Relaxed structures from a DFT study of N at the Σ11 (113)[1-10] symmetric tilt grain boundary in fcc Cu

They can include metastable forms and reference structures, such as a clean host or a free molecule. Learned potentials proposed many of the starting structures, and made any amorphous part.

A periodic cell (Cu176N), relaxed in r2SCAN with the first 24 atoms held:
177
Lattice="5.0567 -8.3857 0 5.0567 8.3857 0 0 0 24.0057" pbc="T T T"
Cu 5.689 -6.271 0
Cu 1.896 -2.078 0
Cu 4.424 -2.078 0
Cu 6.953 -2.078 0
Cu 3.16 2.115 0
Cu 5.689 2.115 0
Cu 8.217 2.115 0
Cu 4.424 6.308 0
Cu 3.16 -3.997 1.195
Cu 5.689 -3.997 1.195
Cu 1.896 0.196 1.195
Cu 4.425 0.196 1.195
Cu 6.953 0.196 1.195
Cu 9.481 0.196 1.195
Cu 3.16 4.389 1.195
Cu 5.689 4.389 1.195
Cu 3.16 -3.997 22.811
Cu 5.689 -3.997 22.811
Cu 1.896 0.196 22.811
Cu 4.425 0.196 22.811
Cu 6.953 0.196 22.811
Cu 9.481 0.196 22.811
Cu 3.16 4.389 22.811
Cu 5.689 4.389 22.811
Cu 4.425 -5.913 2.2
Cu 3.162 -1.721 2.2
Cu 5.69 -1.72 2.199
Cu 8.218 -1.72 2.2
Cu 1.896 2.473 2.201
Cu 4.425 2.472 2.2
Cu 6.953 2.472 2.198
Cu 5.689 6.665 2.2
Cu 4.429 -3.621 3.324
Cu 6.955 -3.62 3.322
Cu 0.634 0.572 3.323
Cu 3.163 0.572 3.323
Cu 5.691 0.571 3.322
Cu 8.22 0.571 3.322
Cu 4.423 4.764 3.324
Cu 6.955 4.764 3.322
Cu 5.693 -5.531 4.368
Cu 1.9 -1.337 4.366
Cu 4.429 -1.339 4.366
Cu 6.957 -1.339 4.368
Cu 3.163 2.854 4.369
Cu 5.691 2.854 4.364
Cu 8.22 2.854 4.364
Cu 4.428 7.048 4.367
Cu 3.167 -3.237 5.46
Cu 5.696 -3.237 5.467
Cu 1.902 0.956 5.466
Cu 4.429 0.955 5.463
Cu 6.959 0.955 5.46
Cu 9.489 0.956 5.465
Cu 3.164 5.148 5.468
Cu 5.693 5.148 5.462
Cu 4.433 -5.145 6.52
Cu 6.961 -5.141 6.525
Cu 0.639 -0.952 6.521
Cu 3.17 -0.953 6.518
Cu 5.695 -0.951 6.519
Cu 8.226 -0.95 6.521
Cu 4.434 3.241 6.519
Cu 6.961 3.242 6.514
Cu 5.696 -7.044 7.619
Cu 1.906 -2.853 7.61
Cu 4.436 -2.854 7.615
Cu 6.963 -2.845 7.625
Cu 3.174 1.341 7.618
Cu 5.702 1.341 7.611
Cu 8.224 1.342 7.613
Cu 4.433 5.533 7.617
Cu 3.169 -4.762 8.66
Cu 5.696 -4.755 8.67
Cu 1.907 -0.577 8.658
Cu 4.438 -0.573 8.666
Cu 6.962 -0.567 8.662
Cu 9.487 -0.57 8.667
Cu 3.176 3.629 8.671
Cu 5.704 3.625 8.659
Cu 4.42 -6.657 9.779
Cu 3.175 -2.487 9.783
Cu 5.697 -2.465 9.793
Cu 8.231 -2.462 9.793
Cu 1.909 1.744 9.751
Cu 4.453 1.727 9.775
Cu 6.964 1.719 9.789
Cu 5.699 5.902 9.785
Cu 4.429 -4.388 10.805
Cu 6.965 -4.358 10.8
Cu 0.604 -0.224 10.771
Cu 3.207 -0.231 10.769
Cu 5.708 -0.199 10.802
Cu 8.218 -0.195 10.804
Cu 4.445 3.997 10.804
Cu 6.966 3.981 10.797
Cu 5.663 -6.223 12.007
Cu 1.91 -2.221 12.004
Cu 4.45 -2.132 12.004
Cu 6.968 -2.104 12.003
N 1.909 0.66 12.001
Cu 5.715 2.075 12.003
Cu 8.224 2.079 12.004
Cu 3.216 2.161 12.001
Cu 4.429 6.256 12.003
Cu 4.433 -4.388 13.202
Cu 6.97 -4.358 13.205
Cu 0.609 -0.227 13.238
Cu 3.211 -0.229 13.236
Cu 5.713 -0.198 13.202
Cu 8.223 -0.196 13.202
Cu 4.451 3.995 13.201
Cu 6.971 3.982 13.211
Cu 4.421 -6.658 14.231
Cu 3.178 -2.487 14.222
Cu 5.703 -2.465 14.213
Cu 8.237 -2.464 14.213
Cu 4.454 1.726 14.227
Cu 6.966 1.719 14.217
Cu 5.703 5.9 14.225
Cu 1.91 1.744 14.257
Cu 3.171 -4.762 15.348
Cu 5.698 -4.756 15.336
Cu 1.91 -0.578 15.349
Cu 4.443 -0.572 15.339
Cu 6.967 -0.566 15.343
Cu 9.49 -0.572 15.34
Cu 3.179 3.63 15.336
Cu 5.705 3.623 15.348
Cu 5.698 -7.046 16.387
Cu 1.908 -2.854 16.397
Cu 4.439 -2.855 16.389
Cu 6.965 -2.845 16.38
Cu 3.176 1.341 16.386
Cu 5.703 1.341 16.393
Cu 8.226 1.341 16.393
Cu 4.434 5.531 16.392
Cu 4.435 -5.146 17.487
Cu 6.963 -5.141 17.481
Cu 0.64 -0.954 17.487
Cu 3.172 -0.953 17.487
Cu 5.697 -0.951 17.486
Cu 8.228 -0.952 17.487
Cu 4.435 3.239 17.488
Cu 6.964 3.241 17.493
Cu 3.169 -3.238 18.544
Cu 5.698 -3.238 18.539
Cu 1.903 0.955 18.539
Cu 4.431 0.954 18.542
Cu 6.96 0.953 18.545
Cu 9.49 0.955 18.541
Cu 3.165 5.147 18.539
Cu 5.694 5.147 18.544
Cu 5.695 -5.531 19.637
Cu 1.901 -1.339 19.639
Cu 4.429 -1.339 19.64
Cu 6.958 -1.34 19.638
Cu 3.165 2.854 19.637
Cu 5.694 2.853 19.641
Cu 8.224 2.853 19.642
Cu 4.429 7.046 19.64
Cu 4.429 -3.622 20.682
Cu 6.955 -3.622 20.685
Cu 0.634 0.571 20.683
Cu 3.163 0.571 20.683
Cu 5.691 0.57 20.683
Cu 8.22 0.571 20.683
Cu 4.425 4.763 20.683
Cu 6.955 4.763 20.684
Cu 4.426 -5.914 21.806
Cu 3.161 -1.721 21.806
Cu 5.689 -1.721 21.807
Cu 8.218 -1.721 21.806
Cu 1.897 2.471 21.803
Cu 4.425 2.472 21.806
Cu 6.954 2.471 21.807
Cu 5.689 6.665 21.805

A periodic cell (Cu176N), relaxed in r2SCAN with the first 24 atoms held:
177
Lattice="5.0567 -8.3857 0 5.0567 8.3857 0 0 0 24.0057" pbc="T T T"
Cu 5.689 -6.271 0
Cu 1.896 -2.078 0
Cu 4.424 -2.078 0
Cu 6.953 -2.078 0
Cu 3.16 2.115 0
Cu 5.689 2.115 0
Cu 8.217 2.115 0
Cu 4.424 6.308 0
Cu 3.16 -3.997 1.195
Cu 5.689 -3.997 1.195
Cu 1.896 0.196 1.195
Cu 4.425 0.196 1.195
Cu 6.953 0.196 1.195
Cu 9.481 0.196 1.195
Cu 3.16 4.389 1.195
Cu 5.689 4.389 1.195
Cu 3.16 -3.997 22.811
Cu 5.689 -3.997 22.811
Cu 1.896 0.196 22.811
Cu 4.425 0.196 22.811
Cu 6.953 0.196 22.811
Cu 9.481 0.196 22.811
Cu 3.16 4.389 22.811
Cu 5.689 4.389 22.811
Cu 4.427 -5.913 2.198
Cu 3.161 -1.719 2.197
Cu 5.689 -1.719 2.199
Cu 8.217 -1.72 2.198
Cu 1.897 2.472 2.198
Cu 4.426 2.473 2.196
Cu 6.955 2.473 2.196
Cu 5.689 6.665 2.198
Cu 4.428 -3.618 3.32
Cu 6.955 -3.618 3.321
Cu 0.635 0.573 3.32
Cu 3.166 0.573 3.32
Cu 5.691 0.574 3.319
Cu 8.217 0.574 3.32
Cu 4.425 4.766 3.319
Cu 6.957 4.766 3.318
Cu 5.694 -5.527 4.363
Cu 1.901 -1.336 4.361
Cu 4.429 -1.335 4.365
Cu 6.957 -1.335 4.365
Cu 3.165 2.857 4.36
Cu 5.694 2.856 4.357
Cu 8.223 2.858 4.36
Cu 4.427 7.049 4.362
Cu 3.168 -3.233 5.461
Cu 5.695 -3.232 5.464
Cu 1.905 0.959 5.455
Cu 4.435 0.959 5.46
Cu 6.957 0.959 5.461
Cu 9.486 0.959 5.455
Cu 3.166 5.152 5.46
Cu 5.696 5.152 5.45
Cu 4.432 -5.139 6.514
Cu 6.965 -5.14 6.512
Cu 0.641 -0.943 6.506
Cu 3.171 -0.946 6.516
Cu 5.698 -0.946 6.521
Cu 8.225 -0.944 6.516
Cu 4.436 3.245 6.505
Cu 6.961 3.246 6.506
Cu 5.7 -7.039 7.599
Cu 1.902 -2.841 7.6
Cu 4.435 -2.846 7.616
Cu 6.968 -2.846 7.615
Cu 3.175 1.346 7.606
Cu 5.7 1.35 7.619
Cu 8.224 1.348 7.608
Cu 4.442 5.544 7.598
Cu 3.153 -4.755 8.645
Cu 5.703 -4.763 8.65
Cu 3.194 3.629 8.644
Cu 5.7 3.63 8.645
Cu 1.904 -0.563 8.651
Cu 4.435 -0.558 8.665
Cu 6.969 -0.558 8.665
Cu 9.5 -0.562 8.651
Cu 4.432 -6.68 9.764
Cu 3.153 -2.444 9.773
Cu 5.704 -2.447 9.766
Cu 8.255 -2.446 9.773
Cu 1.917 1.703 9.763
Cu 4.439 1.727 9.789
Cu 6.966 1.729 9.789
Cu 5.704 5.916 9.775
Cu 4.326 -4.371 10.729
Cu 7.08 -4.373 10.728
Cu 0.647 -0.224 10.798
Cu 3.162 -0.191 10.801
Cu 5.703 -0.189 10.803
Cu 8.243 -0.19 10.801
Cu 4.469 3.997 10.796
Cu 6.938 3.998 10.797
Cu 5.705 -6.454 12.005
N 5.701 -4.512 12.002
Cu 1.912 -2.132 12.004
Cu 4.421 -2.044 12.004
Cu 6.993 -2.048 12.002
Cu 3.218 2.043 12.003
Cu 8.194 2.046 12.003
Cu 5.707 2.082 12.003
Cu 4.448 6.251 12.003
Cu 0.653 -0.225 13.209
Cu 3.169 -0.191 13.206
Cu 5.71 -0.189 13.202
Cu 8.252 -0.19 13.205
Cu 4.466 3.997 13.209
Cu 6.935 3.999 13.209
Cu 4.325 -4.37 13.276
Cu 7.077 -4.372 13.276
Cu 4.437 -6.681 14.245
Cu 3.151 -2.445 14.235
Cu 5.702 -2.447 14.24
Cu 8.253 -2.445 14.231
Cu 1.921 1.704 14.242
Cu 4.444 1.727 14.217
Cu 6.971 1.728 14.216
Cu 5.702 5.916 14.232
Cu 4.437 -0.558 15.342
Cu 6.971 -0.557 15.34
Cu 3.153 -4.756 15.361
Cu 5.702 -4.762 15.356
Cu 1.907 -0.563 15.356
Cu 9.502 -0.562 15.357
Cu 3.193 3.63 15.36
Cu 5.701 3.629 15.36
Cu 5.702 -7.039 16.406
Cu 1.901 -2.842 16.407
Cu 4.433 -2.847 16.39
Cu 6.966 -2.846 16.39
Cu 3.178 1.347 16.398
Cu 8.225 1.347 16.399
Cu 5.702 1.35 16.386
Cu 4.441 5.544 16.406
Cu 4.432 -5.141 17.493
Cu 6.964 -5.14 17.493
Cu 0.643 -0.944 17.501
Cu 3.173 -0.946 17.491
Cu 5.7 -0.947 17.485
Cu 8.226 -0.946 17.49
Cu 4.436 3.245 17.5
Cu 6.96 3.245 17.5
Cu 3.169 -3.233 18.545
Cu 5.695 -3.233 18.542
Cu 4.435 0.959 18.545
Cu 6.957 0.959 18.545
Cu 3.166 5.153 18.545
Cu 1.906 0.959 18.551
Cu 9.485 0.958 18.55
Cu 5.695 5.151 18.555
Cu 5.693 -5.528 19.642
Cu 1.904 -1.337 19.645
Cu 4.431 -1.336 19.641
Cu 6.958 -1.336 19.641
Cu 3.164 2.858 19.645
Cu 5.694 2.856 19.648
Cu 8.222 2.858 19.645
Cu 4.429 7.049 19.644
Cu 4.428 -3.619 20.686
Cu 6.955 -3.619 20.685
Cu 0.633 0.571 20.686
Cu 3.165 0.573 20.686
Cu 5.691 0.572 20.688
Cu 8.217 0.573 20.686
Cu 4.425 4.765 20.687
Cu 6.957 4.766 20.687
Cu 4.425 -5.913 21.808
Cu 3.162 -1.72 21.808
Cu 5.69 -1.72 21.807
Cu 8.218 -1.719 21.808
Cu 1.896 2.473 21.807
Cu 4.424 2.473 21.809
Cu 6.954 2.473 21.809
Cu 5.69 6.665 21.807

A periodic cell (Cu176N), relaxed in r2SCAN with the first 24 atoms held:
177
Lattice="5.0567 -8.3857 0 5.0567 8.3857 0 0 0 24.0057" pbc="T T T"
Cu 5.689 -6.271 0
Cu 1.896 -2.078 0
Cu 4.424 -2.078 0
Cu 6.953 -2.078 0
Cu 3.16 2.115 0
Cu 5.689 2.115 0
Cu 8.217 2.115 0
Cu 4.424 6.308 0
Cu 3.16 -3.997 1.195
Cu 5.689 -3.997 1.195
Cu 1.896 0.196 1.195
Cu 4.425 0.196 1.195
Cu 6.953 0.196 1.195
Cu 9.481 0.196 1.195
Cu 3.16 4.389 1.195
Cu 5.689 4.389 1.195
Cu 3.16 -3.997 22.811
Cu 5.689 -3.997 22.811
Cu 1.896 0.196 22.811
Cu 4.425 0.196 22.811
Cu 6.953 0.196 22.811
Cu 9.481 0.196 22.811
Cu 3.16 4.389 22.811
Cu 5.689 4.389 22.811
Cu 4.426 -5.91 2.197
Cu 3.164 -1.718 2.199
Cu 5.689 -1.717 2.196
Cu 8.216 -1.718 2.2
Cu 1.898 2.475 2.197
Cu 4.427 2.475 2.195
Cu 6.955 2.474 2.195
Cu 5.69 6.668 2.197
Cu 4.43 -3.613 3.322
Cu 6.955 -3.613 3.323
Cu 0.635 0.582 3.318
Cu 3.165 0.578 3.318
Cu 5.692 0.576 3.317
Cu 8.22 0.578 3.32
Cu 4.427 4.772 3.316
Cu 6.957 4.772 3.316
Cu 5.695 -5.518 4.362
Cu 1.903 -1.326 4.358
Cu 4.433 -1.329 4.364
Cu 6.956 -1.33 4.365
Cu 3.166 2.866 4.358
Cu 5.696 2.865 4.355
Cu 8.226 2.867 4.359
Cu 4.43 7.06 4.359
Cu 5.698 5.163 5.45
Cu 3.169 -3.223 5.455
Cu 5.698 -3.22 5.468
Cu 1.906 0.969 5.453
Cu 4.433 0.969 5.451
Cu 6.96 0.97 5.452
Cu 9.488 0.971 5.456
Cu 3.172 5.163 5.453
Cu 4.433 -5.122 6.516
Cu 6.968 -5.124 6.514
Cu 0.642 -0.94 6.51
Cu 3.175 -0.938 6.509
Cu 5.699 -0.925 6.52
Cu 8.224 -0.935 6.51
Cu 4.438 3.255 6.503
Cu 6.962 3.257 6.505
Cu 5.699 -7.038 7.587
Cu 1.909 -2.837 7.601
Cu 4.433 -2.82 7.618
Cu 6.972 -2.822 7.617
Cu 3.182 1.35 7.598
Cu 5.697 1.36 7.606
Cu 8.215 1.355 7.602
Cu 4.439 5.549 7.601
Cu 5.703 -4.707 8.635
Cu 3.205 3.643 8.646
Cu 3.142 -4.74 8.652
Cu 1.912 -0.567 8.652
Cu 9.49 -0.562 8.653
Cu 4.437 -0.547 8.671
Cu 6.961 -0.544 8.67
Cu 5.702 3.635 8.651
Cu 4.358 -6.718 9.765
Cu 3.154 -2.439 9.782
Cu 5.705 -2.417 9.807
Cu 8.255 -2.439 9.782
Cu 1.98 1.659 9.756
Cu 4.452 1.727 9.791
Cu 6.945 1.73 9.792
Cu 5.705 5.918 9.769
N 5.705 -5.517 10.43
Cu 0.638 -0.248 10.812
Cu 3.181 -0.202 10.82
Cu 5.696 -0.179 10.826
Cu 8.21 -0.199 10.818
Cu 4.478 4.002 10.803
Cu 6.933 4.006 10.805
Cu 4.312 -4.282 10.859
Cu 7.102 -4.286 10.852
Cu 1.916 -2.129 12.007
Cu 4.436 -2.078 12.033
Cu 6.973 -2.084 12.03
Cu 3.215 2.067 12.035
Cu 5.704 2.081 12.014
Cu 8.192 2.07 12.039
Cu 4.441 6.254 12.007
Cu 5.701 -6.381 12.138
Cu 0.654 -0.228 13.225
Cu 3.169 -0.191 13.214
Cu 5.712 -0.189 13.216
Cu 8.254 -0.19 13.213
Cu 4.433 3.994 13.2
Cu 6.968 3.995 13.202
Cu 4.432 -4.384 13.256
Cu 6.972 -4.386 13.251
Cu 3.168 -2.468 14.226
Cu 5.703 -2.465 14.228
Cu 8.237 -2.467 14.224
Cu 4.443 1.72 14.229
Cu 6.97 1.72 14.229
Cu 5.702 5.9 14.222
Cu 4.441 -6.676 14.252
Cu 1.917 1.71 14.251
Cu 4.437 -0.569 15.344
Cu 6.971 -0.568 15.344
Cu 5.702 3.621 15.34
Cu 3.165 -4.767 15.354
Cu 5.703 -4.767 15.359
Cu 1.912 -0.58 15.357
Cu 9.497 -0.58 15.359
Cu 3.183 3.62 15.352
Cu 5.7 -7.054 16.41
Cu 1.905 -2.858 16.395
Cu 4.432 -2.853 16.391
Cu 6.967 -2.852 16.391
Cu 3.173 1.337 16.399
Cu 5.701 1.339 16.391
Cu 8.229 1.335 16.399
Cu 4.437 5.528 16.395
Cu 4.431 -5.148 17.491
Cu 6.964 -5.148 17.491
Cu 0.641 -0.959 17.496
Cu 3.171 -0.956 17.494
Cu 5.699 -0.955 17.485
Cu 8.225 -0.956 17.494
Cu 4.436 3.237 17.492
Cu 6.959 3.237 17.492
Cu 3.167 -3.241 18.544
Cu 5.695 -3.24 18.54
Cu 4.432 0.95 18.544
Cu 6.958 0.951 18.545
Cu 3.167 5.144 18.545
Cu 5.695 5.144 18.548
Cu 1.904 0.951 18.551
Cu 9.486 0.951 18.551
Cu 5.693 -5.533 19.641
Cu 1.901 -1.342 19.645
Cu 4.431 -1.342 19.642
Cu 6.955 -1.342 19.643
Cu 3.166 2.851 19.642
Cu 5.693 2.851 19.643
Cu 8.221 2.851 19.641
Cu 4.429 7.043 19.645
Cu 4.428 -3.624 20.683
Cu 6.955 -3.624 20.684
Cu 0.634 0.569 20.688
Cu 3.164 0.569 20.687
Cu 5.691 0.569 20.685
Cu 8.218 0.569 20.686
Cu 4.427 4.761 20.687
Cu 6.956 4.761 20.686
Cu 4.425 -5.914 21.807
Cu 3.161 -1.722 21.807
Cu 5.689 -1.723 21.808
Cu 8.217 -1.721 21.807
Cu 1.896 2.472 21.807
Cu 4.424 2.472 21.807
Cu 6.954 2.471 21.806
Cu 5.689 6.663 21.809

A periodic cell (Cu176N), relaxed in r2SCAN with the first 24 atoms held:
177
Lattice="5.0567 -8.3857 0 5.0567 8.3857 0 0 0 24.0057" pbc="T T T"
Cu 5.689 -6.271 0
Cu 1.896 -2.078 0
Cu 4.424 -2.078 0
Cu 6.953 -2.078 0
Cu 3.16 2.115 0
Cu 5.689 2.115 0
Cu 8.217 2.115 0
Cu 4.424 6.308 0
Cu 3.16 -3.997 1.195
Cu 5.689 -3.997 1.195
Cu 1.896 0.196 1.195
Cu 4.425 0.196 1.195
Cu 6.953 0.196 1.195
Cu 9.481 0.196 1.195
Cu 3.16 4.389 1.195
Cu 5.689 4.389 1.195
Cu 3.16 -3.997 22.811
Cu 5.689 -3.997 22.811
Cu 1.896 0.196 22.811
Cu 4.425 0.196 22.811
Cu 6.953 0.196 22.811
Cu 9.481 0.196 22.811
Cu 3.16 4.389 22.811
Cu 5.689 4.389 22.811
Cu 4.427 -5.913 2.195
Cu 3.163 -1.717 2.193
Cu 5.692 -1.717 2.193
Cu 8.221 -1.716 2.202
Cu 1.897 2.473 2.197
Cu 4.427 2.476 2.194
Cu 6.957 2.473 2.194
Cu 5.691 6.67 2.202
Cu 4.43 -3.612 3.316
Cu 6.957 -3.613 3.314
Cu 0.634 0.576 3.324
Cu 3.166 0.58 3.315
Cu 5.695 0.58 3.315
Cu 8.225 0.577 3.322
Cu 4.43 4.774 3.315
Cu 6.961 4.772 3.312
Cu 5.695 -5.519 4.355
Cu 1.912 -1.326 4.356
Cu 4.435 -1.327 4.356
Cu 6.958 -1.327 4.358
Cu 3.167 2.865 4.355
Cu 5.7 2.863 4.352
Cu 8.226 2.865 4.354
Cu 4.434 7.06 4.372
Cu 3.161 5.163 5.444
Cu 5.714 5.161 5.441
Cu 3.175 -3.226 5.453
Cu 5.696 -3.225 5.455
Cu 1.908 0.969 5.452
Cu 4.436 0.959 5.453
Cu 6.965 0.967 5.452
Cu 9.493 0.982 5.466
Cu 4.436 -5.128 6.514
Cu 6.953 -5.138 6.503
Cu 0.659 -0.915 6.512
Cu 3.177 -0.944 6.514
Cu 5.702 -0.943 6.514
Cu 8.219 -0.914 6.514
Cu 4.438 3.236 6.487
Cu 6.978 3.244 6.501
Cu 4.441 5.606 7.516
Cu 5.705 -7.023 7.627
Cu 1.939 -2.837 7.604
Cu 4.438 -2.843 7.62
Cu 6.939 -2.833 7.609
Cu 3.174 1.329 7.609
Cu 5.708 1.325 7.606
Cu 8.23 1.36 7.627
Cu 5.778 3.549 8.637
Cu 3.095 3.555 8.642
Cu 3.192 -4.762 8.672
Cu 5.684 -4.759 8.673
Cu 1.921 -0.557 8.677
Cu 4.442 -0.573 8.67
Cu 6.962 -0.555 8.677
Cu 9.498 -0.519 8.682
N 4.441 4.783 9.245
Cu 4.44 -6.656 9.819
Cu 3.198 -2.474 9.809
Cu 5.686 -2.47 9.809
Cu 1.907 1.71 9.814
Cu 4.441 1.669 9.809
Cu 6.975 1.709 9.814
Cu 8.153 -2.396 9.871
Cu 5.793 5.985 9.866
Cu 4.437 -4.394 10.824
Cu 6.922 -4.403 10.841
Cu 0.649 -0.173 10.843
Cu 3.176 -0.218 10.826
Cu 5.705 -0.215 10.826
Cu 8.226 -0.168 10.845
Cu 7.007 3.979 10.836
Cu 4.43 3.913 10.937
Cu 5.713 -6.31 12.034
Cu 1.936 -2.115 12.043
Cu 4.452 -2.128 12.031
Cu 6.965 -2.111 12.047
Cu 3.177 2.043 12.04
Cu 5.721 2.045 12.036
Cu 8.242 2.077 12.033
Cu 4.45 6.288 12.071
Cu 4.459 -4.393 13.218
Cu 6.998 -4.395 13.222
Cu 0.668 -0.198 13.229
Cu 3.196 -0.208 13.227
Cu 5.715 -0.206 13.227
Cu 8.243 -0.198 13.23
Cu 6.978 3.99 13.22
Cu 4.46 3.967 13.27
Cu 4.452 -6.669 14.23
Cu 3.19 -2.482 14.234
Cu 5.716 -2.481 14.235
Cu 8.245 -2.481 14.238
Cu 1.924 1.711 14.237
Cu 4.452 1.701 14.25
Cu 6.979 1.712 14.233
Cu 5.721 5.905 14.236
Cu 3.186 -4.769 15.348
Cu 5.715 -4.771 15.348
Cu 1.923 -0.579 15.356
Cu 4.45 -0.581 15.36
Cu 6.977 -0.58 15.355
Cu 9.507 -0.575 15.353
Cu 3.181 3.61 15.368
Cu 5.722 3.611 15.368
Cu 5.709 -7.052 16.397
Cu 1.919 -2.86 16.399
Cu 4.446 -2.861 16.398
Cu 6.973 -2.86 16.398
Cu 3.179 1.33 16.404
Cu 5.712 1.33 16.403
Cu 8.238 1.335 16.396
Cu 4.446 5.524 16.396
Cu 4.442 -5.152 17.491
Cu 6.967 -5.152 17.499
Cu 0.649 -0.96 17.493
Cu 3.178 -0.96 17.498
Cu 5.707 -0.96 17.497
Cu 8.236 -0.96 17.493
Cu 4.443 3.23 17.5
Cu 6.974 3.233 17.499
Cu 3.174 -3.243 18.548
Cu 5.703 -3.244 18.548
Cu 1.908 0.948 18.549
Cu 6.968 0.948 18.549
Cu 9.495 0.949 18.547
Cu 3.174 5.141 18.547
Cu 5.702 5.142 18.547
Cu 4.438 0.947 18.55
Cu 5.697 -5.536 19.645
Cu 1.905 -1.344 19.646
Cu 4.436 -1.345 19.647
Cu 6.965 -1.344 19.645
Cu 3.169 2.848 19.646
Cu 5.7 2.849 19.647
Cu 8.229 2.85 19.646
Cu 4.435 7.042 19.645
Cu 4.431 -3.625 20.685
Cu 6.959 -3.625 20.686
Cu 0.637 0.568 20.687
Cu 3.166 0.567 20.687
Cu 5.695 0.567 20.687
Cu 8.223 0.569 20.687
Cu 4.43 4.761 20.686
Cu 6.959 4.761 20.687
Cu 4.427 -5.914 21.811
Cu 3.163 -1.722 21.81
Cu 5.692 -1.722 21.81
Cu 8.22 -1.722 21.809
Cu 1.899 2.471 21.808
Cu 4.427 2.471 21.809
Cu 6.956 2.471 21.809
Cu 5.691 6.664 21.809
